Relaxed crystal structures

Ho2CTe (P63/mmc), relaxed in r2SCAN+rVV10:
{"group": "P6_3/mmc", "cell": {"a": 3.802, "c": 13.81}, "sites": [["Ho", "4f", "1/3", "2/3", 0.5934], ["C", "2a", 0, 0, 0], ["Te", "2c", "1/3", "2/3", 0.25]]}

Ho2CTe (R-3m), relaxed in r2SCAN+rVV10:
{"group": "R-3m", "cell": {"a": 3.801, "c": 20.675}, "sites": [["C", "3a", 0, 0, 0], ["Te", "3b", 0, 0, 0.5], ["Ho", "6c", 0, 0, 0.2708]]}
